Relaxed structures: Fm-3m NaI(110) on Pnnm RuSb2(101)

3 cells of NaI(110) on 2 of RuSb2(101), with [001] along [010]; the film is strained by +4.9% and +0.0% in the plane and −1.1% along its normal. The learned potential PET-MAD placed the film on the substrate, for up to three pairs of terminations. DFT then relaxed up to 6 Å on each side of the interface, with the rest of the substrate held and the rest of the film rigid, and the same atoms of each slab alone.

The interface (24 I, 24 Na, 32 Ru and 64 Sb atoms), relaxed in r2SCAN+rVV10:
144
Lattice="6.6964 0 0 0 13.5304 0 0 0 51.84" pbc="T T F"
Sb 2.377 2.922 6.605
Sb 0.979 6.298 6.613
Sb 2.377 9.687 6.605
Sb 0.979 13.063 6.613
Ru 3.272 0.563 7.167
Ru 0.081 3.942 7.163
Ru 3.272 7.328 7.167
Ru 0.081 10.707 7.163
Sb 5.732 1.546 7.382
Sb 4.323 4.936 7.376
Sb 5.732 8.311 7.382
Sb 4.323 11.701 7.376
Sb 2.394 1.38 9.404
Sb 0.96 4.754 9.403
Sb 2.394 8.145 9.404
Sb 0.96 11.519 9.403
Ru 6.684 2.309 9.898
Ru 3.362 5.695 9.897
Ru 6.684 9.074 9.898
Ru 3.362 12.46 9.897
Sb 4.302 3.307 10.357
Sb 5.75 6.682 10.357
Sb 4.302 10.072 10.357
Sb 5.75 13.447 10.357
Sb 0.948 3.236 12.173
Sb 2.4 6.618 12.173
Sb 0.948 10.001 12.173
Sb 2.4 13.383 12.173
Ru 0 0.809 12.687
Ru 3.348 4.191 12.687
Ru 0 7.574 12.687
Ru 3.348 10.957 12.687
Sb 4.296 1.765 13.2
Sb 5.748 5.147 13.2
Sb 4.296 8.53 13.2
Sb 5.748 11.912 13.2
Sb 0.948 1.721 14.993
Sb 2.4 5.103 14.993
Sb 0.948 8.486 14.993
Sb 2.4 11.869 14.993
Ru 3.348 2.677 15.507
Ru 0 6.059 15.507
Ru 3.348 9.442 15.507
Ru 0 12.824 15.507
Sb 4.296 0.25 16.02
Sb 5.748 3.632 16.02
Sb 4.296 7.015 16.02
Sb 5.748 10.398 16.02
Sb 0.948 0.206 17.813
Sb 2.4 3.589 17.813
Sb 0.948 6.971 17.813
Sb 2.4 10.354 17.813
Ru 3.348 1.162 18.327
Ru 0 4.544 18.327
Ru 3.348 7.927 18.327
Ru 0 11.31 18.327
Sb 5.748 2.118 18.84
Sb 4.296 5.5 18.84
Sb 5.748 8.883 18.84
Sb 4.296 12.265 18.84
Sb 2.4 2.074 20.634
Sb 0.948 5.456 20.634
Sb 2.4 8.839 20.634
Sb 0.948 12.222 20.634
Ru 0 3.03 21.147
Ru 3.348 6.412 21.147
Ru 0 9.795 21.147
Ru 3.348 13.177 21.147
Sb 5.748 0.603 21.66
Sb 4.296 3.985 21.66
Sb 5.748 7.368 21.66
Sb 4.296 10.751 21.66
Sb 2.401 0.543 23.462
Sb 0.964 3.909 23.484
Sb 2.39 7.287 23.461
Sb 0.953 10.692 23.465
Ru 0.017 1.502 23.975
Ru 3.345 4.91 23.972
Ru 0.014 8.277 23.961
Ru 3.333 11.676 23.971
Sb 4.312 2.453 24.419
Sb 4.295 9.216 24.386
Sb 5.737 12.628 24.445
Sb 5.752 5.856 24.456
Sb 0.992 9.09 26.322
Sb 0.97 2.306 26.384
Sb 2.328 5.66 26.424
Sb 2.353 12.47 26.368
Ru 3.402 3.295 26.646
Ru 3.387 10.073 26.63
Ru 6.624 13.463 26.746
Ru 6.62 6.76 26.757
Sb 5.672 11.028 27.033
Sb 4.214 7.692 27.132
Sb 5.71 4.312 27.159
Sb 4.249 0.983 27.282
I 0.29 7.635 29.543
Na 3.59 12.349 29.568
I 0.412 12.849 29.573
Na 3.29 3.439 29.703
I 0.082 3.516 29.987
Na 3.32 8.041 30.006
Na 0.219 10.267 31.643
I 3.532 1.182 31.922
I 3.6 10.319 31.937
Na 0.123 1.235 32.028
Na 0.154 5.749 32.028
I 3.532 5.709 31.975
I 0.219 8.068 34.098
I 0.207 12.455 34.118
Na 3.556 3.448 34.156
I 0.209 3.486 34.242
Na 3.566 7.999 34.18
Na 3.543 12.538 34.187
Na 0.213 1.234 36.41
I 3.561 1.234 36.41
Na 0.213 5.744 36.41
I 3.561 5.744 36.41
Na 0.213 10.255 36.41
I 3.561 10.255 36.41
I 0.213 3.489 38.641
Na 3.561 3.489 38.641
I 0.213 7.999 38.641
Na 3.561 7.999 38.641
I 0.213 12.51 38.641
Na 3.561 12.51 38.641
Na 0.213 1.234 40.873
I 3.561 1.234 40.873
Na 0.213 5.744 40.873
I 3.561 5.744 40.873
Na 0.213 10.255 40.873
I 3.561 10.255 40.873
I 0.211 3.49 43.081
I 0.211 8.001 43.081
I 0.211 12.511 43.081
Na 3.569 3.49 43.198
Na 3.569 8 43.198
Na 3.569 12.51 43.198
Na 0.216 1.236 45.114
Na 0.216 5.746 45.114
Na 0.216 10.257 45.114
I 3.563 1.233 45.344
I 3.563 5.743 45.344
I 3.563 10.253 45.344

The strained slab of Fm-3m NaI(110) alone (24 I and 24 Na atoms), relaxed in r2SCAN+rVV10:
48
Lattice="6.6964 0 0 0 13.5304 0 0 0 28.8" pbc="T T F"
I 0.216 3.505 6.59
I 0.216 8.016 6.59
I 0.216 12.526 6.59
Na 3.562 3.51 6.835
Na 3.562 8.021 6.835
Na 3.562 12.531 6.835
Na 0.215 1.251 8.73
Na 0.215 5.761 8.73
Na 0.215 10.271 8.73
I 3.562 1.255 8.868
I 3.562 5.765 8.868
I 3.562 10.275 8.868
I 0.215 3.507 11.053
Na 3.563 3.509 11.093
I 0.215 8.018 11.053
Na 3.563 8.019 11.093
I 0.215 12.528 11.053
Na 3.563 12.529 11.093
Na 0.217 1.252 13.276
I 3.565 1.252 13.276
Na 0.217 5.762 13.276
I 3.565 5.762 13.276
Na 0.217 10.273 13.276
I 3.565 10.273 13.276
I 0.217 3.507 15.508
Na 3.565 3.507 15.508
I 0.217 8.017 15.508
Na 3.565 8.017 15.508
I 0.217 12.528 15.508
Na 3.565 12.528 15.508
Na 0.217 1.252 17.739
I 3.565 1.252 17.739
Na 0.217 5.762 17.739
I 3.565 5.762 17.739
Na 0.217 10.273 17.739
I 3.565 10.273 17.739
I 0.215 3.509 19.948
I 0.215 8.019 19.948
I 0.215 12.529 19.948
Na 3.573 3.508 20.064
Na 3.573 8.018 20.064
Na 3.573 12.528 20.064
Na 0.221 1.254 21.98
Na 0.221 5.764 21.98
Na 0.221 10.274 21.98
I 3.567 1.251 22.21
I 3.567 5.761 22.21
I 3.567 10.271 22.21
